Relaxed structures from a DFT study of an O vacancy near the interface of HfO2 on Si(001)

They can include metastable forms and reference structures, such as a clean host or a free molecule. Learned potentials proposed many of the starting structures, and made any amorphous part.

A periodic cell (H8Hf78O179Si208, charge +1, net moment 1 μB), relaxed in HSE06:
473
Lattice="10.8885 10.8885 0 -10.8885 10.8885 0 -0.3885 -0.5417 31.6355" pbc="T T T"
O 1.297 9.352 0.202
O 1.315 20.233 0.169
O 1.171 4.124 0.292
O 1.178 15.018 0.285
Si -3.26 8.386 0.391
Si 7.605 8.365 0.367
Si 0.146 10.498 0.426
Si -5.538 10.705 0.435
Si 5.319 10.682 0.428
Si 0.159 21.374 0.403
Si 2.404 3.075 0.532
Si 2.4 13.957 0.547
Si -0.025 5.177 0.663
Si 2.359 8.223 0.718
Si -3.468 14.076 0.745
Si 7.43 14.059 0.749
Si -5.094 15.857 0.717
Si 5.828 15.851 0.728
Si -0.018 16.073 0.66
Si 2.378 19.109 0.701
Si 1.238 1.311 1.675
Si -1.579 9.486 1.701
Si 9.305 9.474 1.666
Si 1.23 12.207 1.694
Si -4.369 12.225 1.845
Si 6.509 12.208 1.828
Si -1.596 4.019 1.928
Si 3.957 4.096 1.936
Si -4.2 6.791 1.893
Si 6.677 6.783 1.886
Si -6.971 9.498 1.885
Si 3.901 9.495 1.901
Si -1.597 14.916 1.92
Si 3.964 14.991 1.927
Si 1.122 6.735 1.984
Si 1.133 17.63 1.977
Si -0.164 2.597 3.142
Si -2.89 10.872 3.119
Si 7.996 10.857 3.098
Si -0.173 13.496 3.149
Si -5.613 8.119 3.23
Si 5.272 8.115 3.231
Si -0.278 8.152 3.206
Si -8.346 10.903 3.181
Si 2.535 10.907 3.195
Si -0.281 19.04 3.19
Si 2.576 5.435 3.282
Si -2.848 5.466 3.294
Si -5.684 13.541 3.288
Si 5.204 13.538 3.276
Si 2.582 16.327 3.278
Si -2.853 16.355 3.29
Si 1.181 4.008 4.532
Si -4.233 9.512 4.527
Si 1.142 9.518 4.522
Si 6.656 9.508 4.521
Si -1.542 12.191 4.542
Si 9.344 12.182 4.526
Si 1.183 14.903 4.529
Si 1.141 20.407 4.509
Si 3.903 6.799 4.627
Si -7.024 12.2 4.633
Si 3.866 12.204 4.634
Si -4.271 14.947 4.569
Si 6.618 14.942 4.563
Si -1.52 17.691 4.648
Si 3.906 17.69 4.625
Si -1.519 6.8 4.657
Si -0.139 5.393 5.926
Si -2.914 8.165 5.946
Si 2.508 8.165 5.92
Si 7.975 8.165 5.943
Si -5.606 10.84 5.92
Si -0.2 10.847 5.926
Si 5.285 10.84 5.916
Si 10.687 10.845 5.917
Si -2.893 13.575 5.905
Si 7.997 13.569 5.896
Si -0.141 16.286 5.923
Si 5.263 16.295 5.947
Si 2.505 19.055 5.914
Si 2.514 2.691 5.956
Si 5.262 5.409 5.952
Si 2.513 13.583 5.956
Si 1.15 1.323 7.282
Si -1.53 4.043 7.258
Si 3.893 4.05 7.309
Si -4.265 6.787 7.283
Si 1.195 6.767 7.3
Si 6.624 6.789 7.285
Si -6.99 9.494 7.267
Si -1.547 9.499 7.312
Si 3.903 9.495 7.268
Si 9.343 9.499 7.308
Si -4.255 12.214 7.282
Si 1.154 12.215 7.286
Si 6.635 12.213 7.279
Si -1.528 14.936 7.261
Si 3.893 14.94 7.308
Si 1.194 17.658 7.298
Si -0.188 2.695 8.641
Si -2.882 5.421 8.605
Si -5.644 8.128 8.637
Si 5.246 8.13 8.639
Si -8.348 10.859 8.613
Si 2.543 10.86 8.614
Si -0.186 13.586 8.643
Si 5.27 13.569 8.649
Si -2.882 16.312 8.608
Si 2.55 5.416 8.682
Si -0.184 8.124 8.655
Si -2.907 10.86 8.671
Si 7.982 10.859 8.669
Si -5.62 13.569 8.652
Si 2.549 16.306 8.68
Si -0.185 19.013 8.655
Si -1.535 1.347 10.007
Si 1.171 4.039 10.022
Si -4.238 4.077 9.964
Si -1.541 6.749 10.01
Si -6.962 6.772 10.031
Si 3.927 6.772 10.031
Si -9.684 9.496 9.979
Si -4.297 9.486 10.007
Si 1.205 9.496 9.979
Si 6.593 9.487 10.009
Si -7.009 12.205 9.995
Si -1.535 12.236 10.008
Si 3.881 12.205 9.996
Si 1.173 14.929 10.023
Si -4.238 14.966 9.965
Si -1.54 17.639 10.012
Si -0.14 -0.013 11.328
Si -2.879 2.748 11.337
Si -2.95 8.084 11.344
Si 7.94 8.086 11.346
Si -0.138 10.875 11.329
Si -2.879 13.636 11.338
Si 2.535 2.67 11.38
Si -5.59 5.39 11.369
Si -0.174 5.406 11.394
Si 5.298 5.391 11.369
Si -8.334 8.148 11.358
Si 2.555 8.148 11.359
Si -5.67 10.847 11.368
Si 5.22 10.849 11.37
Si 2.536 13.559 11.381
Si -0.172 16.295 11.395
Si -1.541 9.485 12.572
Si 9.348 9.486 12.573
Si -4.313 12.309 12.611
Si 6.575 12.311 12.613
Si 3.929 4.023 12.707
Si 1.236 6.763 12.711
Si 3.931 14.91 12.709
Si 1.239 17.65 12.713
Si 1.188 1.319 12.778
Si -1.529 4.056 12.781
Si -4.267 6.725 12.789
Si 6.621 6.726 12.79
Si -7.012 9.482 12.777
Si 3.877 9.482 12.778
Si 1.189 12.206 12.78
Si -1.528 14.944 12.781
Si -2.906 10.926 13.794
Si 7.981 10.927 13.794
Si -0.204 8.143 13.942
Si -0.201 19.032 13.941
Si 2.639 5.402 14.08
Si -5.672 8.079 14.126
Si 5.217 8.081 14.127
Si -5.625 13.577 14.115
Si 5.266 13.578 14.12
Si 2.642 16.289 14.081
Si -0.13 2.722 14.154
Si -2.895 5.37 14.192
Si -8.351 10.856 14.18
Si 2.539 10.855 14.182
Si -0.13 13.61 14.156
Si -2.894 16.259 14.19
Si -4.216 9.59 15.138
Si 6.674 9.59 15.141
Si -1.65 1.317 15.281
Si -1.649 12.202 15.283
Si -1.424 6.767 15.395
Si -9.773 9.416 15.41
Si 1.113 9.414 15.41
Si -1.421 17.655 15.393
Si 1.302 4.09 15.505
Si -6.93 12.189 15.546
Si 3.962 12.187 15.549
Si 1.306 14.974 15.505
Si -4.299 4.024 15.584
Si -6.966 6.712 15.613
Si 3.919 6.713 15.612
Si -4.298 14.909 15.576
Si -2.777 8.348 16.421
Si 8.119 8.351 16.419
Si 10.324 10.6 16.546
Si 1.981 7.61 16.632
Si -0.566 10.596 16.551
Si 1.985 18.501 16.63
Si 0.326 5.862 16.707
Si -5.339 10.874 16.736
Si 5.555 10.875 16.742
Si 0.333 16.752 16.699
Si -3.212 13.178 16.753
Si 7.68 13.181 16.756
Si 2.913 2.965 16.876
Si 2.915 13.848 16.879
Si 5.144 5.198 17.083
Si 5.141 16.087 17.094
O -1.717 9.49 17.195
O 9.176 9.493 17.196
O -3.902 7.658 17.326
O 7.001 7.667 17.336
O -4.256 11.999 17.3
O 6.64 11.998 17.303
O 4.036 4.014 17.557
O 4.034 14.9 17.552
H -2.511 2.832 17.948
H -2.518 13.722 17.945
O -0.294 0.422 18.011
H 2.185 8.045 18.031
O -5.883 9.906 17.962
O 5.017 9.907 17.975
O -0.292 11.3 18.017
H 2.189 18.931 18.031
O -0.035 5.418 18.218
O -0.027 16.311 18.211
O 2.358 2.329 18.278
O 2.356 13.199 18.271
O -5.161 5.755 18.522
O 5.741 5.755 18.506
Hf -4.908 7.997 19.024
Hf 5.98 8.01 19.02
Hf -1.661 10.231 19.304
Hf 9.232 10.242 19.301
Hf 0.995 1.405 19.445
O -3.167 8.974 19.413
O 7.715 8.999 19.428
O -9.207 10.312 19.546
Hf 1.002 12.29 19.451
O -6.972 7.906 19.58
O 3.916 7.904 19.57
O 1.686 10.306 19.55
Hf -7.198 10.011 19.707
Hf 3.689 10.016 19.715
O -0.31 2.844 19.794
O -0.301 13.736 19.787
O -2.306 6.141 19.871
O -2.802 11.783 19.894
O 8.091 11.784 19.915
O -6.56 11.968 19.949
O -2.295 17.048 19.862
Hf -0.767 4.858 19.971
O 4.35 11.954 19.963
O -4.915 13.907 20.039
Hf -0.758 15.753 19.96
O 5.983 13.903 20.078
Hf -6.947 14.074 20.179
Hf 3.955 14.059 20.23
O -0.779 8.758 20.32
O -0.783 19.656 20.319
Hf -4.052 15.85 20.424
O 2.488 4.586 20.467
Hf -4.051 4.952 20.467
O 2.501 15.457 20.496
O -5.391 9.752 20.628
O -2.376 14.671 20.631
O -2.372 3.776 20.677
O -4.37 7.123 20.737
O 6.521 7.121 20.722
O 5.484 9.723 20.653
O -0.392 0.391 20.774
O -0.396 11.276 20.771
Hf -4.642 11.81 20.78
Hf 6.259 11.772 20.816
O 4.824 5.073 21.032
O 2.087 1.999 21.054
Hf 3.338 6.627 21.107
O 2.098 12.869 21.065
O 4.827 15.957 21.075
Hf 3.352 17.521 21.141
Hf -2.515 7.854 21.168
Hf -2.511 18.737 21.158
Hf -1.673 2.012 21.4
Hf -1.67 12.908 21.369
Hf -10.023 9.605 21.476
Hf 0.864 9.597 21.476
O 0.36 16.182 21.542
O 0.349 5.28 21.561
O 1.522 7.653 21.569
O -7.935 10.091 21.633
O 2.955 10.072 21.642
O 1.527 18.558 21.578
O -3.255 9.887 21.895
O 7.585 9.93 21.928
O -3.563 12.839 22.197
O 7.321 12.812 22.235
O -6.854 13.805 22.219
Hf 1.68 3.813 22.261
O -6.458 7.688 22.331
O 4.42 7.652 22.338
O 4.04 13.785 22.26
Hf 1.674 14.715 22.286
O -1.738 6.375 22.435
O -1.728 17.262 22.418
O -3.976 4.937 22.522
O -3.973 15.833 22.484
O -0.207 2.84 22.568
O -5.636 11.387 22.648
O -0.216 13.73 22.552
O 5.228 11.364 22.674
Hf -7.681 11.78 22.729
Hf -5.179 9.13 22.757
Hf 5.683 9.109 22.766
Hf 3.179 11.758 22.758
O 3.046 5.445 22.904
O -0.674 8.762 22.869
O 3.05 16.352 22.937
O -0.693 19.653 22.87
Hf 0.163 6.795 22.993
Hf 0.183 17.679 22.996
O 7.413 7.962 23.231
O 1.102 10.689 23.25
Hf -5.863 15.449 23.192
Hf 5.017 15.436 23.234
O -3.463 7.969 23.255
O -9.784 10.681 23.261
O 9.27 11.643 23.41
O -1.644 11.663 23.397
O 2.065 2.29 23.679
Hf -2.258 9.77 23.714
Hf 8.621 9.763 23.717
O 2.044 13.168 23.686
Hf -3.031 6.018 24.033
Hf -3.016 16.895 23.999
Hf 0.233 1.512 24.097
O 0.927 5.11 24.101
Hf -4.107 12.392 24.106
Hf 0.212 12.395 24.084
Hf 6.725 12.354 24.128
O 0.886 15.963 24.066
O 1.658 7.791 24.323
O 1.656 18.651 24.342
O -4.195 10.38 24.42
O -4.997 14.122 24.397
O 5.932 14.116 24.443
O -5.122 5.997 24.533
O 5.785 5.983 24.518
O 6.615 10.312 24.464
O 3.316 10.622 24.524
O -7.551 10.667 24.487
O 4.908 8.491 24.829
O -5.889 8.607 24.763
O -0.93 17.56 24.841
Hf 2.648 6.078 24.873
O -0.918 6.677 24.857
Hf 2.632 16.921 24.954
O 3.701 4.376 25.121
O 3.682 15.176 25.088
O -2.273 4.437 25.246
Hf -9.2 9.618 25.249
O -2.319 15.324 25.23
Hf 1.659 9.602 25.291
O 0.299 2.91 25.55
O 0.259 13.776 25.54
O -5.718 12.23 25.645
O 5.12 12.191 25.639
O -2.024 9.623 25.71
O 8.848 9.627 25.713
Hf -0.318 4.853 25.798
O -10.122 11.332 25.795
O 0.743 11.325 25.788
O -2.886 12.429 25.768
O 7.973 12.393 25.772
Hf -0.341 15.723 25.777
O -3.185 17.963 25.824
O -3.201 7.046 25.858
Hf 4.788 10.226 25.924
Hf -6.091 10.287 25.907
Hf 5.792 7.224 26.114
Hf -5.178 7.274 26.105
Hf -6.449 13.944 26.362
Hf 4.423 13.907 26.37
O -7.192 6.857 26.49
O 1.565 5.859 26.559
Hf -1.452 7.804 26.579
O 1.444 16.594 26.561
Hf -1.404 18.696 26.572
O 0.345 8.767 26.742
O 0.376 19.654 26.704
O 3.056 9.38 26.808
O -7.819 9.523 26.78
Hf -3.033 3.27 26.865
O -4.89 4.155 26.92
Hf -3.028 14.18 26.888
O -4.878 15.083 26.898
O 6.228 9.14 27.081
O -4.642 9.2 27.058
O 2.572 2.726 27.326
Hf 8.062 10.737 27.349
Hf -2.862 10.766 27.317
O 2.554 13.593 27.331
Hf 0.541 1.856 27.36
O -1.062 3.398 27.372
Hf 0.517 12.742 27.351
O -1.057 14.317 27.375
O -0.902 6.014 27.522
O -0.957 16.913 27.522
O -1.025 0.53 27.862
O -1.055 11.423 27.861
O 4.513 11.135 27.955
O -6.353 11.197 27.963
O -3.749 12.591 28.045
O -4.737 6.726 28.122
O 6.119 6.714 28.112
O 7.149 12.564 28.065
Hf 2.416 17.574 28.137
Hf 2.367 6.74 28.239
O -1.971 8.925 28.222
O 8.979 8.936 28.21
O 3.744 5.314 28.52
O 1.456 11.125 28.526
O -9.41 11.141 28.557
O -2.997 4.331 28.745
Hf -0.087 9.768 28.717
O 3.741 16.155 28.658
Hf -0.026 20.646 28.704
Hf -7.739 9.946 28.813
Hf 3.095 9.937 28.836
O 4.769 13.803 28.773
O -6.108 13.851 28.768
O -3.03 15.213 28.767
Hf -4.987 4.877 28.891
Hf -4.987 15.751 28.903
Hf -0.771 4.644 29.032
O -9.229 8.48 28.981
Hf -0.711 15.549 29.036
O 0.611 3.048 29.065
Hf 2.587 3.654 29.135
O 4.234 8.289 29.15
O 1.58 8.514 29.062
O 0.589 13.885 29.083
O 1.287 5.425 29.229
O -6.525 8.404 29.207
Hf -4.534 8.478 29.188
Hf 6.246 8.456 29.198
O -3.937 10.439 29.195
O 6.927 10.387 29.194
Hf 2.566 14.5 29.155
O 1.277 16.266 29.193
Hf -5.217 12.049 29.29
Hf 5.66 12.021 29.272
O 7.417 7.344 30.466
O -3.405 7.371 30.499
O -0.667 10.29 30.544
O 10.242 10.277 30.52
O -6.455 10.84 30.641
O 4.395 10.765 30.606
O -8.094 13.364 30.74
O -5.5 4.837 30.799
O 2.788 13.316 30.757
O -5.605 15.743 30.791
O -1.086 5.127 30.919
H -3.646 13.192 30.899
H 7.249 13.188 30.901
O -1.081 16.025 30.917
H 2.627 7.022 31.189
H 2.643 17.895 31.18
O -4.818 9.011 31.582
O 6.02 8.973 31.562

A periodic cell (H8Hf78O179Si208), relaxed in HSE06:
473
Lattice="10.8885 10.8885 0 -10.8885 10.8885 0 -0.3885 -0.5417 31.6355" pbc="T T T"
O 1.317 9.353 0.2
O 1.328 20.233 0.18
O 1.18 4.13 0.309
O 1.185 15.016 0.295
Si -3.253 8.391 0.397
Si 7.615 8.373 0.37
Si 0.157 10.491 0.412
Si -5.524 10.716 0.443
Si 5.325 10.682 0.43
Si 0.166 21.371 0.394
Si 2.416 3.081 0.536
Si 2.408 13.957 0.547
Si -0.015 5.189 0.661
Si 2.374 8.219 0.715
Si 7.434 14.067 0.748
Si -5.06 15.854 0.732
Si 5.827 15.859 0.726
Si -0.013 16.072 0.659
Si 2.392 19.109 0.705
Si -3.446 14.069 0.762
Si 1.243 1.314 1.669
Si -1.565 9.485 1.701
Si 9.314 9.48 1.669
Si 1.236 12.203 1.689
Si 6.515 12.214 1.827
Si -1.591 4.029 1.921
Si 3.973 4.101 1.936
Si -4.196 6.794 1.895
Si 6.694 6.789 1.896
Si -6.961 9.505 1.887
Si 3.91 9.494 1.905
Si -4.356 12.226 1.862
Si -1.583 14.919 1.933
Si 3.97 14.992 1.929
Si 1.134 6.74 1.99
Si 1.14 17.631 1.976
Si -0.159 2.603 3.135
Si -2.876 10.869 3.123
Si 8.003 10.864 3.098
Si -5.608 8.122 3.233
Si 5.282 8.117 3.235
Si -0.269 8.154 3.209
Si -8.342 10.907 3.179
Si 2.54 10.907 3.194
Si -0.161 13.493 3.153
Si -0.274 19.043 3.191
Si 2.589 5.438 3.283
Si -2.843 5.47 3.294
Si -5.675 13.547 3.294
Si 5.21 13.54 3.278
Si 2.586 16.328 3.279
Si -2.84 16.359 3.299
Si 1.188 4.01 4.528
Si -4.225 9.512 4.529
Si 1.149 9.52 4.526
Si 6.664 9.513 4.523
Si -1.533 12.192 4.545
Si 9.351 12.19 4.524
Si 1.191 14.903 4.533
Si 1.148 20.41 4.509
Si 3.912 6.802 4.631
Si -7.02 12.203 4.633
Si 3.871 12.205 4.633
Si 6.624 14.945 4.564
Si -4.262 14.951 4.575
Si 3.911 17.693 4.625
Si -1.514 6.802 4.657
Si -1.51 17.695 4.654
Si -0.133 5.394 5.925
Si -2.908 8.166 5.948
Si 2.514 8.167 5.922
Si 7.982 8.169 5.945
Si -5.601 10.842 5.919
Si -0.194 10.849 5.93
Si 5.29 10.842 5.917
Si 10.692 10.849 5.915
Si -2.886 13.576 5.907
Si 8.002 13.572 5.896
Si -0.133 16.287 5.926
Si 5.267 16.297 5.948
Si 2.51 19.057 5.914
Si 2.518 2.693 5.956
Si 5.268 5.412 5.956
Si 2.521 13.584 5.958
Si 1.154 1.326 7.282
Si -1.525 4.046 7.258
Si 3.896 4.052 7.31
Si -4.261 6.788 7.285
Si 1.199 6.769 7.3
Si 6.63 6.793 7.287
Si -6.985 9.497 7.267
Si -1.543 9.501 7.314
Si 3.908 9.498 7.27
Si 9.348 9.504 7.309
Si -4.251 12.216 7.282
Si 1.159 12.217 7.288
Si 6.64 12.216 7.279
Si -1.523 14.938 7.263
Si 3.899 14.942 7.31
Si 1.2 17.661 7.3
Si -0.184 2.697 8.641
Si -2.878 5.422 8.605
Si -5.641 8.13 8.637
Si 5.25 8.132 8.641
Si -8.345 10.861 8.612
Si 2.547 10.862 8.616
Si -0.183 13.587 8.645
Si -2.878 16.314 8.608
Si 2.553 5.417 8.683
Si -0.181 8.124 8.656
Si -2.905 10.861 8.672
Si 7.985 10.862 8.67
Si -5.617 13.571 8.652
Si 5.274 13.571 8.65
Si 2.553 16.307 8.682
Si -0.182 19.016 8.654
Si -1.533 1.349 10.007
Si 1.173 4.041 10.023
Si -4.235 4.079 9.964
Si -6.96 6.774 10.032
Si -1.539 6.751 10.011
Si 3.929 6.774 10.031
Si -9.682 9.498 9.978
Si -4.295 9.487 10.008
Si 1.207 9.497 9.979
Si 6.596 9.49 10.01
Si -7.007 12.206 9.995
Si -1.533 12.238 10.008
Si 3.884 12.207 9.997
Si 1.175 14.931 10.024
Si -4.236 14.968 9.965
Si -1.538 17.642 10.012
Si -0.138 -0.013 11.328
Si -2.878 2.749 11.337
Si -2.949 8.085 11.345
Si 7.941 8.087 11.347
Si -0.138 10.875 11.328
Si -2.879 13.637 11.337
Si 2.536 2.671 11.38
Si -5.588 5.392 11.368
Si -0.173 5.406 11.394
Si 5.299 5.392 11.369
Si -8.333 8.15 11.357
Si 2.555 8.149 11.359
Si -5.669 10.849 11.369
Si 5.222 10.85 11.371
Si 2.538 13.56 11.381
Si -0.172 16.297 11.395
Si -1.541 9.487 12.573
Si 9.349 9.488 12.574
Si -4.314 12.311 12.611
Si 6.577 12.313 12.613
Si 3.929 4.024 12.706
Si 1.236 6.764 12.712
Si 3.932 14.912 12.707
Si 1.237 17.654 12.712
Si 1.188 1.319 12.778
Si -1.53 4.057 12.781
Si -4.267 6.726 12.79
Si 6.621 6.727 12.79
Si -7.013 9.483 12.777
Si 3.876 9.483 12.777
Si 1.189 12.207 12.778
Si -1.529 14.946 12.78
Si -2.908 10.926 13.794
Si 7.982 10.928 13.795
Si -0.205 8.143 13.943
Si -0.203 19.033 13.943
Si 2.639 5.403 14.079
Si -5.673 8.08 14.126
Si 5.216 8.081 14.126
Si -5.625 13.579 14.115
Si 5.266 13.58 14.117
Si 2.64 16.292 14.077
Si -0.132 2.721 14.153
Si -2.896 5.37 14.192
Si -8.353 10.855 14.181
Si 2.537 10.855 14.181
Si -0.133 13.609 14.153
Si -2.896 16.259 14.19
Si -4.219 9.591 15.138
Si 6.671 9.592 15.138
Si -1.65 1.316 15.283
Si -1.651 12.202 15.282
Si -1.427 6.768 15.396
Si -9.777 9.416 15.413
Si 1.111 9.415 15.411
Si -1.426 17.657 15.393
Si 1.3 4.09 15.5
Si -6.932 12.191 15.544
Si 3.96 12.19 15.542
Si 1.302 14.978 15.497
Si -4.301 4.025 15.583
Si -6.97 6.712 15.612
Si 3.918 6.714 15.611
Si -4.302 14.911 15.578
Si -2.784 8.348 16.424
Si 8.109 8.35 16.422
Si 1.979 7.609 16.63
Si -0.571 10.594 16.552
Si 10.319 10.597 16.552
Si 1.981 18.498 16.63
Si 0.325 5.861 16.704
Si -5.344 10.874 16.735
Si 5.549 10.877 16.737
Si 0.327 16.75 16.698
Si -3.215 13.178 16.753
Si 7.678 13.182 16.755
Si 2.905 2.962 16.873
Si 2.907 13.849 16.869
Si 5.138 5.199 17.086
Si 5.136 16.088 17.093
O -1.721 9.488 17.191
O 9.169 9.489 17.192
O -3.911 7.66 17.325
O 6.983 7.664 17.327
O -4.259 11.999 17.294
O 6.635 12.001 17.294
O 4.026 4.015 17.543
O 4.026 14.901 17.542
H -2.515 2.833 17.948
H -2.52 13.721 17.945
O -0.301 0.415 18.014
H 2.185 8.04 18.03
O -5.892 9.907 17.956
O 5.005 9.91 17.96
O -0.3 11.298 18.014
H 2.188 18.925 18.031
O -0.033 5.413 18.212
O 2.335 13.197 18.25
O -0.036 16.302 18.205
O 2.342 2.321 18.265
O -5.166 5.755 18.517
O 5.729 5.754 18.508
Hf -4.908 7.997 19.035
Hf 5.977 8.003 19.029
Hf -1.664 10.229 19.308
Hf 9.226 10.235 19.307
O -3.164 8.969 19.411
O 7.718 8.981 19.418
Hf 0.996 1.4 19.455
O -9.212 10.303 19.54
O 1.683 10.305 19.541
Hf 0.998 12.288 19.45
O -6.975 7.902 19.577
O 3.914 7.907 19.566
Hf -7.205 10.008 19.709
Hf 3.687 10.015 19.711
O -0.318 2.834 19.783
O -0.314 13.727 19.779
O -2.301 6.138 19.869
O -2.808 11.78 19.894
O 8.084 11.781 19.906
O -6.563 11.96 19.944
O 4.342 11.962 19.948
O -2.305 17.035 19.862
Hf -0.764 4.851 19.969
Hf -0.771 15.743 19.959
O -4.921 13.899 20.052
O 5.982 13.904 20.069
Hf -6.955 14.066 20.209
Hf 3.952 14.066 20.232
O -0.777 8.754 20.313
O -0.784 19.644 20.315
Hf -4.055 15.842 20.45
O 2.484 4.574 20.485
Hf -4.047 4.953 20.471
O 2.496 15.464 20.489
O -5.393 9.741 20.621
O 5.492 9.734 20.632
O -2.381 14.662 20.647
O -2.372 3.773 20.671
O -4.363 7.119 20.74
O 6.519 7.116 20.729
O -0.398 0.382 20.775
O -0.398 11.271 20.768
Hf -4.647 11.801 20.783
Hf 6.25 11.788 20.805
O 4.818 5.065 21.041
O 2.087 1.988 21.058
Hf 3.337 6.628 21.126
O 2.095 12.879 21.053
O 4.826 15.957 21.068
Hf 3.343 17.518 21.141
Hf -2.501 7.846 21.178
Hf -2.513 18.736 21.171
Hf -1.673 2.009 21.395
Hf -1.674 12.897 21.379
Hf -10.032 9.591 21.478
Hf 0.861 9.589 21.476
O 0.345 16.177 21.536
O 0.35 5.278 21.55
O 1.524 7.653 21.566
O -7.945 10.08 21.631
O 2.954 10.078 21.633
O 1.52 18.545 21.578
O -3.254 9.882 21.89
O 7.608 9.902 21.909
O -3.569 12.827 22.203
O 7.323 12.816 22.224
O -6.862 13.792 22.238
Hf 1.675 3.828 22.299
O -6.459 7.68 22.328
O 4.423 7.679 22.322
O 4.04 13.786 22.25
Hf 1.666 14.713 22.281
O -1.731 6.366 22.438
O -1.75 17.252 22.429
O -3.973 4.935 22.518
O -0.217 13.723 22.548
O -3.989 15.825 22.501
O -0.214 2.828 22.565
O -5.648 11.373 22.645
O 5.235 11.364 22.659
Hf -7.696 11.762 22.74
Hf -5.173 9.118 22.757
Hf 5.69 9.122 22.763
Hf 3.188 11.758 22.753
O 3.046 5.47 22.913
O -0.678 8.754 22.861
O 3.042 16.346 22.932
O -0.701 19.64 22.859
Hf 0.183 6.776 23.007
Hf 0.161 17.669 22.998
O 7.409 7.964 23.245
O 1.104 10.677 23.248
Hf -5.888 15.442 23.204
Hf 5.017 15.439 23.23
O -3.457 7.963 23.251
O -9.801 10.662 23.264
O 9.247 11.646 23.418
O -1.635 11.655 23.386
O 2.047 2.267 23.681
Hf -2.256 9.764 23.715
Hf 8.617 9.756 23.722
O 2.044 13.168 23.673
Hf -3.019 6.007 24.04
Hf -3.049 16.9 24.024
Hf 0.218 1.499 24.102
O 0.9 5.075 24.073
Hf -4.122 12.386 24.109
Hf 0.218 12.385 24.081
Hf 6.771 12.371 24.137
O 0.873 15.957 24.059
O 1.658 7.768 24.331
O 1.638 18.639 24.341
O 6.649 10.341 24.443
O -4.199 10.369 24.412
O -4.988 14.127 24.42
O 5.92 14.113 24.421
O -5.117 5.99 24.528
O 5.728 5.998 24.511
O -7.567 10.642 24.49
O 3.321 10.645 24.513
O 4.935 8.546 24.793
O -5.89 8.595 24.759
O -0.952 17.556 24.845
O -0.918 6.675 24.853
Hf 2.621 16.912 24.948
Hf 2.697 6.088 24.956
O 3.663 4.303 25.059
O 3.679 15.174 25.082
O -2.325 15.309 25.223
O -2.28 4.437 25.262
Hf -9.219 9.599 25.261
Hf 1.669 9.591 25.281
O 0.264 13.77 25.53
O 0.282 2.884 25.555
O -5.735 12.213 25.625
O 5.157 12.201 25.646
O -2.027 9.623 25.706
O 8.84 9.616 25.716
Hf -0.287 4.849 25.788
O -10.13 11.315 25.8
O 0.752 11.319 25.782
O -2.891 12.416 25.758
O 7.996 12.413 25.79
Hf -0.354 15.712 25.77
O -3.204 7.052 25.851
Hf -6.097 10.271 25.904
Hf 4.789 10.253 25.921
O -3.235 17.919 25.851
Hf 5.68 7.233 26.113
Hf -5.18 7.261 26.103
Hf -6.445 13.942 26.332
Hf 4.433 13.913 26.366
O -7.205 6.85 26.482
O 1.541 5.776 26.555
Hf -1.446 7.788 26.575
O 1.432 16.575 26.55
Hf -1.469 18.668 26.577
O 0.345 8.774 26.723
O 0.349 19.626 26.714
O -7.825 9.503 26.784
O 3.054 9.455 26.806
Hf -3.009 3.3 26.906
O -4.89 4.162 26.909
Hf -3.03 14.166 26.877
O -4.877 15.065 26.907
O -4.647 9.19 27.055
O 6.209 9.152 27.076
O 2.587 2.718 27.319
Hf 8.058 10.748 27.348
Hf -2.849 10.753 27.319
Hf 0.521 12.734 27.345
O 2.558 13.591 27.328
Hf 0.547 1.852 27.37
O -1.027 3.423 27.401
O -1.055 14.299 27.361
O -0.915 6.024 27.517
O -0.966 16.896 27.52
O -1.024 0.521 27.863
O -1.042 11.41 27.853
O -6.355 11.185 27.958
O 4.523 11.161 27.962
O -3.742 12.578 28.038
O -4.747 6.726 28.118
O 6.164 6.712 28.122
Hf 2.534 6.769 28.139
O 7.156 12.571 28.072
Hf 2.385 17.555 28.122
O -1.962 8.919 28.217
O 8.952 8.929 28.213
O 1.459 11.131 28.539
O 3.795 5.301 28.608
O -9.413 11.121 28.555
Hf -0.061 9.746 28.697
O 3.721 16.156 28.65
Hf -0.031 20.624 28.68
O -3.034 4.327 28.752
Hf -7.74 9.932 28.809
Hf 3.102 9.95 28.832
O -6.093 13.838 28.792
O 4.773 13.813 28.778
O -3.002 15.195 28.764
Hf -4.99 4.874 28.89
Hf -4.967 15.753 28.903
Hf -0.635 4.678 29.032
O -9.224 8.464 28.982
O 1.617 8.51 29.019
Hf -0.736 15.527 29.03
O 0.642 3.005 29.092
Hf 2.612 3.648 29.129
O 1.331 5.399 29.145
O 4.25 8.283 29.104
O 0.584 13.874 29.081
Hf 2.56 14.498 29.15
O -6.503 8.427 29.244
Hf -4.521 8.473 29.18
Hf 6.27 8.453 29.177
O -3.927 10.429 29.192
O 6.931 10.394 29.195
O 1.26 16.255 29.19
Hf -5.216 12.041 29.28
Hf 5.67 12.031 29.276
O -3.403 7.372 30.508
O 7.443 7.361 30.475
O -0.655 10.27 30.532
O 10.246 10.25 30.511
O 4.399 10.762 30.613
O -6.436 10.86 30.659
O -5.52 4.85 30.803
O 2.792 13.316 30.758
O -8.077 13.373 30.754
O -5.521 15.745 30.81
O -1.048 5.147 30.909
H -3.617 13.187 30.921
H 7.261 13.194 30.904
O -1.082 16.013 30.919
H 2.64 7.012 31.193
H 2.656 17.893 31.186
O -4.8 9.025 31.609
O 6.024 8.973 31.575
